Relaxed surfaces of AlScNb2N4 (P-3m1)

Miller indices refer to the conventional cell with roughly a = 3.0 Å, c = 10.5 Å. A slab's termination, or an adsorbate's site, needn't be the most stable one. Unless it was free, the lattice is the bulk crystal's, which may come from another functional.

A (10-10) slab (4 Al, 16 N, 8 Nb and 4 Sc atoms), relaxed in r2SCAN:
32
Lattice="2.9941 0 0 0 10.4349 0 0 0 26.1361" pbc="T T F"
Nb 1.497 8.021 7.643
N 0 6.632 8.235
N 0 9.391 8.468
Sc 1.497 5.298 9.078
Al 1.497 10.395 9.407
N 0 3.931 9.957
N 0 1.105 10.128
Nb 0 7.881 10.098
Nb 1.497 2.601 10.818
N 1.497 6.527 10.881
N 1.497 9.281 11.013
Sc 0 5.228 11.739
Al 0 0.019 11.817
N 1.497 1.144 12.622
N 1.497 3.893 12.581
Nb 1.497 7.859 12.695
Nb 0 2.576 13.441
N 0 9.291 13.514
N 0 6.542 13.555
Al 1.497 10.416 14.319
Sc 1.497 5.207 14.397
N 0 1.154 15.123
N 0 3.908 15.255
Nb 0 7.834 15.318
Nb 1.497 2.554 16.038
N 1.497 9.33 16.008
N 1.497 6.504 16.18
Al 0 0.04 16.729
Sc 0 5.137 17.058
N 1.497 1.044 17.668
N 1.497 3.803 17.901
Nb 0 2.413 18.493

A (10-11) slab (10 Al, 40 N, 20 Nb and 10 Sc atoms), relaxed in r2SCAN:
80
Lattice="5.9881 0 0 1.497 10.7522 0 0 0 27.4821" pbc="T T F"
Nb 3.054 8.117 7.835
Nb 5.928 8.117 7.836
Al 1.497 10.743 7.851
N 1.496 6.645 8.063
N 4.492 6.611 8.091
Sc 2.989 5.124 8.609
Sc 5.995 5.121 8.614
N 1.407 0.876 8.75
N 4.581 0.875 8.75
N 1.498 9.21 9.044
N 4.491 9.162 8.974
N 1.504 3.624 9.145
N 4.485 3.621 9.14
Nb 2.995 2.056 9.619
Nb 5.988 2.112 9.725
Al 3.033 10.168 10.03
Al 5.949 10.167 10.03
Nb 1.497 7.444 10.193
Nb 4.491 7.413 10.231
N 2.995 5.924 10.641
N 5.987 5.923 10.642
N 2.994 0.266 11.111
N 5.989 0.275 11.164
Sc 1.503 4.433 11.181
Sc 4.486 4.426 11.18
N 2.998 8.605 11.409
N 5.984 8.605 11.408
N 2.994 2.945 11.684
N 5.989 2.96 11.732
Nb 1.499 1.46 12.26
Nb 4.489 1.46 12.259
Al 1.498 9.51 12.496
Al 4.49 9.5 12.509
Nb 2.994 6.793 12.705
Nb 5.988 6.792 12.705
N 1.497 5.298 13.211
N 4.491 5.297 13.211
N 2.998 10.392 13.604
N 5.984 10.395 13.601
Sc 2.994 3.808 13.734
Sc 5.988 3.818 13.748
N 1.493 7.986 13.878
N 4.495 7.983 13.881
N 1.497 2.328 14.271
N 4.491 2.328 14.271
Nb 2.994 0.833 14.777
Nb 5.988 0.833 14.777
Al 2.993 8.868 14.986
Al 5.989 8.878 14.973
Nb 1.495 6.166 15.222
Nb 4.493 6.166 15.223
N 2.993 4.666 15.75
N 5.989 4.681 15.798
N 1.493 9.773 16.074
N 4.495 9.773 16.074
Sc 1.491 3.193 16.301
Sc 4.497 3.2 16.302
N 2.994 7.351 16.319
N 5.988 7.36 16.371
N 2.995 1.703 16.84
N 5.987 1.701 16.841
Nb 1.497 0.182 17.289
Nb 4.491 0.213 17.251
Al 1.458 8.21 17.452
Al 4.53 8.211 17.452
Nb 2.994 5.513 17.757
Nb 5.987 5.569 17.863
N 1.491 4.002 18.337
N 4.497 4.005 18.343
N 2.994 9.168 18.439
N 5.988 9.216 18.508
N 1.587 6.75 18.733
N 4.401 6.751 18.732
Sc 2.988 2.505 18.868
Sc 5.994 2.502 18.873
N 1.498 0.981 19.419
N 4.49 1.015 19.391
Al 2.994 7.635 19.631
Nb 1.437 10.261 19.647
Nb 4.551 10.261 19.646

A (01-11) slab (10 Al, 40 N, 20 Nb and 10 Sc atoms), relaxed in r2SCAN:
80
Lattice="5.9881 0 0 -1.497 10.7522 0 0 0 27.4821" pbc="T T F"
Sc 0 4.871 7.461
Nb 1.547 8.047 7.767
Nb 4.442 8.046 7.767
N -0.001 9.559 8.252
N 2.996 9.567 8.261
N 1.413 3.959 8.569
N 4.576 3.96 8.568
N 0 6.766 8.656
N 2.994 6.888 8.707
Al 0.013 0.019 8.953
Al 2.982 0.016 8.957
N 1.502 1.285 9.387
N 4.486 1.282 9.38
Nb 0 2.901 9.74
Nb 2.995 2.925 9.654
Sc 1.529 5.698 9.819
Sc 4.459 5.699 9.819
Nb 0 8.469 10.193
Nb 2.995 8.517 10.247
N 1.495 10.062 10.766
N 4.493 10.064 10.763
N 2.994 4.607 11.029
N 0 4.607 11.058
Al 1.503 0.657 11.292
Al 4.485 0.667 11.289
N 1.506 7.382 11.321
N 4.482 7.382 11.32
N -0.001 1.938 11.807
N 2.995 1.943 11.787
Nb 1.504 3.531 12.239
Nb 4.484 3.532 12.239
Sc 0.001 6.3 12.442
Sc 2.994 6.295 12.454
Nb 1.496 9.096 12.728
Nb 4.492 9.099 12.726
N 0 10.705 13.204
N 2.994 10.706 13.205
N 1.496 5.244 13.616
N 4.492 5.242 13.617
Al 2.995 1.248 13.744
Al -0.001 1.253 13.739
N 0.001 8.009 13.866
N 2.993 8.011 13.866
N 1.497 2.548 14.278
N 4.491 2.548 14.277
Nb 0.001 4.157 14.754
Nb 2.993 4.155 14.756
Sc 1.496 6.953 15.04
Sc 4.492 6.959 15.028
Nb -0.007 9.722 15.243
Nb 3.001 9.722 15.244
N -0.001 0.558 15.695
N 2.995 0.563 15.675
Al 1.491 1.844 16.19
Al 4.497 1.834 16.193
N -0.009 5.872 16.161
N 3.003 5.872 16.162
N 1.497 8.647 16.424
N 4.491 8.646 16.453
N 0.002 3.192 16.716
N 2.992 3.19 16.719
Nb 4.491 4.737 17.235
Nb 1.497 4.784 17.29
Sc -0.032 7.555 17.663
Sc 3.026 7.555 17.663
Nb 1.497 10.353 17.742
Nb 4.49 10.329 17.828
N 1.492 1.216 18.095
N 4.496 1.219 18.102
Al 0.012 2.486 18.525
Al 2.981 2.483 18.529
N 4.491 6.366 18.775
N 1.497 6.488 18.826
N 0.084 9.295 18.913
N 2.909 9.294 18.914
N 1.498 3.695 19.231
N 4.49 3.687 19.221
Nb -0.05 5.206 19.715
Nb 3.043 5.207 19.715
Sc 1.497 8.383 20.021

A (10-13) slab (10 Al, 40 N, 20 Nb and 10 Sc atoms), relaxed in r2SCAN:
80
Lattice="5.9881 0 0 1.497 13.0153 0 0 0 25.2944" pbc="T T F"
Al 1.5 12.963 7.855
N 2.994 4.148 8.272
N 5.985 4.15 8.312
N 4.516 10.807 8.326
N 1.513 11.086 8.325
Nb 1.479 2.54 8.384
Nb 4.512 2.537 8.384
Sc 1.495 5.827 8.38
Sc 4.485 5.832 8.38
N 2.965 7.432 8.44
N 6.01 7.479 8.45
Nb 1.532 8.999 8.771
Nb 4.451 8.981 8.785
N 1.473 0.41 8.977
N 4.524 0.405 8.981
Al 3.083 11.475 9.425
Al 5.938 11.456 9.448
N 2.979 9.502 10.309
N 6.013 9.511 10.298
Nb 2.997 0.988 10.381
Nb 5.99 1.011 10.46
N 1.499 2.625 10.451
N 4.491 2.625 10.45
Sc 2.994 4.228 10.505
Sc 5.987 4.232 10.525
N 1.495 5.791 10.542
N 4.492 5.793 10.54
Nb 2.99 7.355 10.733
Nb 5.993 7.367 10.718
N 4.49 11.834 10.955
N 1.493 11.87 11.025
Al 4.494 9.936 11.649
Al 1.498 9.956 11.639
N 1.494 7.982 12.289
N 4.494 7.983 12.285
Nb 2.994 12.479 12.507
Nb 5.987 12.478 12.51
N 2.994 1.047 12.589
N 5.988 1.049 12.63
Sc 1.497 2.633 12.647
Sc 4.491 2.633 12.647
N 2.994 4.218 12.664
N 5.989 4.22 12.705
Nb 1.497 5.803 12.787
Nb 4.492 5.804 12.785
N 2.997 10.3 13.006
N 5.985 10.299 13.01
Al 5.985 8.346 13.645
Al 2.993 8.326 13.656
N 2.998 6.412 14.269
N 5.989 6.448 14.34
Nb 1.502 10.927 14.561
Nb 4.486 10.915 14.576
Sc 2.995 1.035 14.769
Sc 5.988 1.039 14.789
N 1.495 2.641 14.844
N 4.491 2.642 14.844
Nb 2.992 4.255 14.834
N 2.997 12.491 14.753
N 5.987 12.489 14.754
Nb 5.985 4.278 14.913
N 1.512 8.78 14.985
N 4.467 8.771 14.997
Al 4.541 6.826 15.847
Al 1.408 6.807 15.869
N 1.521 4.857 16.317
N 4.458 4.861 16.314
Nb 2.959 9.283 16.523
Nb 6.028 9.301 16.509
N 4.469 10.803 16.845
Nb 1.515 2.727 16.91
Nb 4.47 2.729 16.911
N 1.526 10.85 16.855
Sc 5.995 12.45 16.915
Sc 2.997 12.455 16.914
N 2.998 1.117 16.982
N 5.988 1.119 17.023
N 2.978 7.196 16.97
N 5.963 7.475 16.969
Al 2.991 5.319 17.439
